Relaxed surfaces of SiCdAs2 (P-4m2)

Miller indices refer to the conventional cell with roughly a = 4.0 Å, c = 5.9 Å. A slab's termination, or an adsorbate's site, needn't be the most stable one. Unless it was free, the lattice is the bulk crystal's, which may come from another functional.

A (001) slab (12 As, 6 Cd and 6 Si atoms), relaxed in r2SCAN+rVV10:
24
Lattice="5.5677 0 0 0 5.5677 0 0 0 32.7565" pbc="T T F"
Cd 2.784 0 8.185
As 4.472 1.688 8.827
As 1.095 3.879 8.827
Si 0 0 10.239
Si 2.784 2.784 10.239
As 1.435 1.349 11.619
As 4.133 4.219 11.619
Cd 0 2.784 13.241
Cd 2.784 0 13.387
As 4.206 1.422 15.014
As 1.361 4.145 15.014
Si 0 0 16.378
Si 2.784 2.784 16.378
As 1.422 1.361 17.743
As 4.145 4.206 17.743
Cd 0 2.784 19.369
Cd 2.784 0 19.515
As 4.219 1.435 21.138
As 1.349 4.133 21.138
Si 0 0 22.518
Si 2.784 2.784 22.518
As 1.688 1.095 23.93
As 3.879 4.472 23.93
Cd 0 2.784 24.571

A (112) slab (14 As, 7 Cd and 7 Si atoms), relaxed in r2SCAN+rVV10:
28
Lattice="5.5677 0 0 0 8.2778 0 0 0 26.9661" pbc="T T F"
As 1.661 0.107 6.87
As 1.079 4.749 7.295
Cd 2.42 2.503 7.606
Si 2.503 6.542 7.894
Cd 0.161 0.448 9.042
As 4.314 6.531 9.344
Si 0.051 4.517 9.441
As 4.229 2.592 9.463
As 1.511 4.595 11.337
Cd 2.767 6.89 11.447
As 1.353 0.775 11.457
Si 2.866 2.624 11.451
As 4.241 2.724 13.4
Si 0.063 0.788 13.483
Cd 0.068 4.927 13.483
As 4.241 7.13 13.566
As 1.353 0.801 15.509
Cd 2.767 2.964 15.519
Si 2.866 7.23 15.515
As 1.511 5.258 15.629
Si 0.051 5.337 17.525
As 4.229 7.261 17.503
As 4.314 3.322 17.622
Cd 0.161 1.128 17.924
Si 2.503 3.311 19.072
Cd 2.42 7.351 19.36
As 1.079 5.104 19.671
As 1.661 1.469 20.096
